Relaxed structures: P-3m1 MgO2H2(0001) on R-3m B6P(0001)

4 cells of MgO2H2(0001) on 1 of B6P(0001), with [2-1-10] along [11-20]; the film is strained by −4.3% and −4.3% in the plane and +1.6% along its normal. The learned potential PET-MAD placed the film on the substrate, for up to three pairs of terminations. DFT then relaxed up to 6 Å on each side of the interface, with the rest of the substrate held and the rest of the film rigid, and the same atoms of each slab alone.

The interface (60 B, 32 H, 16 Mg, 32 O and 10 P atoms), relaxed in r2SCAN+rVV10:
150
Lattice="5.9723 0 0 -2.9861 5.1722 0 0 0 51.84" pbc="T T F"
B 0 0.937 6.726
B -2.175 4.709 6.718
B 2.179 4.708 6.723
P 2.985 1.721 6.878
B 1.473 0.852 7.621
B 4.499 0.851 7.622
B 2.989 3.469 7.615
B -0.001 1.648 8.283
B -1.56 4.348 8.275
B 1.56 4.348 8.277
P 0 3.45 8.827
B 0.932 0.535 9.316
B 5.039 0.537 9.317
B 2.987 4.093 9.312
B 2.04 1.177 10.479
B 3.93 1.177 10.479
B 2.985 2.813 10.477
P 0 3.447 11.055
B 2.986 0.114 11.526
B 1.591 2.529 11.526
B 4.381 2.529 11.526
B 1.591 0.919 12.199
B 4.381 0.919 12.199
B 2.986 3.335 12.199
P 0 0 12.712
B 2.986 0.641 13.25
B 2.049 2.265 13.25
B 3.924 2.265 13.25
B -0.938 2.907 14.412
B 0.938 2.907 14.412
B 0 4.531 14.412
P 0 0 14.95
B 0 1.837 15.464
B -1.395 4.253 15.464
B 1.395 4.253 15.464
B -1.395 2.643 16.137
B 1.395 2.643 16.137
B 0 5.059 16.137
P 2.986 1.724 16.65
B 0 2.365 17.188
B -0.937 3.989 17.188
B 0.937 3.989 17.188
B 0 1.083 18.35
B -2.049 4.631 18.35
B 2.049 4.631 18.35
P 2.986 1.724 18.888
B 1.395 0.805 19.402
B 4.577 0.805 19.402
B 2.986 3.562 19.402
B 0 1.611 20.074
B -1.591 4.367 20.074
B 1.591 4.367 20.074
P 0.001 3.447 20.568
B 0.939 0.541 21.129
B 5.036 0.54 21.128
B 2.987 4.088 21.13
B 2.062 1.186 22.291
B 3.917 1.186 22.289
B 2.989 2.792 22.292
P 0.005 3.444 22.791
B 2.992 0.077 23.331
B 1.568 2.541 23.337
B 4.414 2.541 23.332
B 1.529 0.874 23.993
B 4.457 0.873 23.989
B 2.993 3.409 23.994
P -2.979 5.167 24.697
B 2.995 0.799 24.901
B 2.2 2.175 24.908
B 3.79 2.175 24.901
H 5.696 0.221 27.108
H 2.52 0.347 27.111
H 1.019 2.972 27.105
H 4.008 2.959 27.112
O 1.153 2.856 28.044
O 2.635 0.257 28.056
O 5.634 0.264 28.065
O 4.136 2.863 28.054
Mg 1.138 1.13 29.121
Mg 4.134 1.13 29.092
Mg -0.35 3.719 29.126
Mg 2.637 3.727 29.129
O -0.355 1.997 30.185
O 2.636 1.996 30.182
O -1.841 4.583 30.211
O 1.138 4.585 30.192
H -0.382 1.972 31.143
H 2.523 2.014 31.135
H 1.195 4.671 31.146
H -1.75 4.492 31.162
H 5.746 0.239 31.792
H 2.654 0.295 31.785
H 4.065 2.779 31.79
H 1.068 2.939 31.791
O 2.637 0.271 32.744
O 5.623 0.271 32.744
O 1.144 2.857 32.744
O 4.13 2.857 32.744
Mg 1.144 1.133 33.815
Mg 4.13 1.133 33.815
Mg -0.349 3.719 33.815
Mg 2.637 3.719 33.815
O -0.349 1.995 34.886
O 2.637 1.995 34.886
O -1.842 4.581 34.886
O 1.144 4.581 34.886
H -0.347 1.995 35.848
H 2.639 1.995 35.848
H -1.84 4.581 35.848
H 1.146 4.581 35.848
H 2.639 0.271 36.429
H 5.625 0.271 36.429
H 1.146 2.857 36.429
H 4.132 2.857 36.429
O 2.637 0.271 37.392
O 5.623 0.271 37.392
O 1.144 2.857 37.392
O 4.13 2.857 37.392
Mg 1.144 1.133 38.462
Mg 4.13 1.133 38.462
Mg -0.349 3.719 38.462
Mg 2.637 3.719 38.462
O -0.349 1.995 39.533
O 2.637 1.995 39.533
O -1.842 4.581 39.533
O 1.144 4.581 39.533
H -0.347 1.995 40.496
H 2.639 1.995 40.496
H -1.84 4.581 40.496
H 1.146 4.581 40.496
H 2.639 0.269 41.122
H 5.626 0.269 41.122
H 1.146 2.855 41.122
H 4.133 2.855 41.122
O 2.642 0.265 42.079
O 5.628 0.265 42.079
O 1.149 2.851 42.079
O 4.135 2.851 42.079
Mg 1.148 1.127 43.157
Mg 4.134 1.127 43.157
Mg -0.345 3.713 43.157
Mg 2.641 3.713 43.157
O -0.345 1.989 44.216
O 2.641 1.989 44.216
O -1.839 4.575 44.216
O 1.148 4.575 44.216
H -0.332 1.987 45.168
H 2.654 1.987 45.168
H -1.825 4.573 45.168
H 1.161 4.573 45.168

The strained slab of P-3m1 MgO2H2(0001) alone (32 H, 16 Mg and 32 O atoms), relaxed in r2SCAN+rVV10:
80
Lattice="5.9723 0 0 -2.9861 5.1722 0 0 0 32" pbc="T T F"
H 2.643 0.272 6.96
H 5.649 0.259 6.961
H 4.122 2.837 6.96
H 1.132 2.868 6.96
O 2.638 0.272 7.914
O 5.628 0.27 7.914
O 1.141 2.86 7.914
O 4.128 2.854 7.914
Mg 1.145 1.134 8.978
Mg 4.131 1.132 8.978
Mg -0.351 3.72 8.978
Mg 2.637 3.719 8.979
O -0.349 1.996 10.051
O 2.639 1.995 10.056
O -1.844 4.582 10.055
O 1.144 4.58 10.054
H -0.364 1.962 11.009
H 2.518 2.027 11.007
H -1.756 4.491 11.006
H 1.204 4.666 11.007
H 2.654 0.299 11.646
H 5.744 0.236 11.654
H 4.073 2.771 11.651
H 1.063 2.944 11.653
O 2.637 0.269 12.605
O 5.623 0.269 12.605
O 1.144 2.855 12.605
O 4.13 2.855 12.605
Mg 1.144 1.131 13.676
Mg 4.13 1.131 13.676
Mg -0.349 3.717 13.676
Mg 2.638 3.717 13.676
O -0.349 1.993 14.746
O 2.637 1.993 14.746
O -1.842 4.579 14.746
O 1.144 4.579 14.746
H -0.347 1.993 15.709
H 2.639 1.993 15.709
H -1.84 4.579 15.709
H 1.146 4.579 15.709
H 2.639 0.27 16.29
H 5.625 0.27 16.29
H 1.146 2.856 16.29
H 4.132 2.856 16.29
O 2.637 0.269 17.252
O 5.623 0.269 17.252
O 1.144 2.855 17.252
O 4.13 2.855 17.252
Mg 1.144 1.131 18.323
Mg 4.13 1.131 18.323
Mg -0.349 3.717 18.323
Mg 2.638 3.717 18.323
O -0.349 1.993 19.394
O 2.637 1.993 19.394
O -1.842 4.579 19.394
O 1.144 4.579 19.394
H -0.347 1.993 20.357
H 2.639 1.993 20.357
H -1.84 4.579 20.357
H 1.146 4.579 20.357
H 2.64 0.267 20.983
H 5.626 0.267 20.983
H 1.147 2.853 20.983
H 4.133 2.853 20.983
O 2.642 0.264 21.94
O 5.628 0.264 21.94
O 1.149 2.85 21.94
O 4.135 2.85 21.94
Mg 1.148 1.126 23.018
Mg 4.134 1.126 23.018
Mg -0.345 3.712 23.018
Mg 2.641 3.712 23.018
O -0.345 1.988 24.076
O 2.641 1.988 24.076
O -1.838 4.574 24.076
O 1.148 4.574 24.076
H -0.332 1.986 25.029
H 2.654 1.986 25.029
H -1.825 4.572 25.029
H 1.161 4.572 25.029
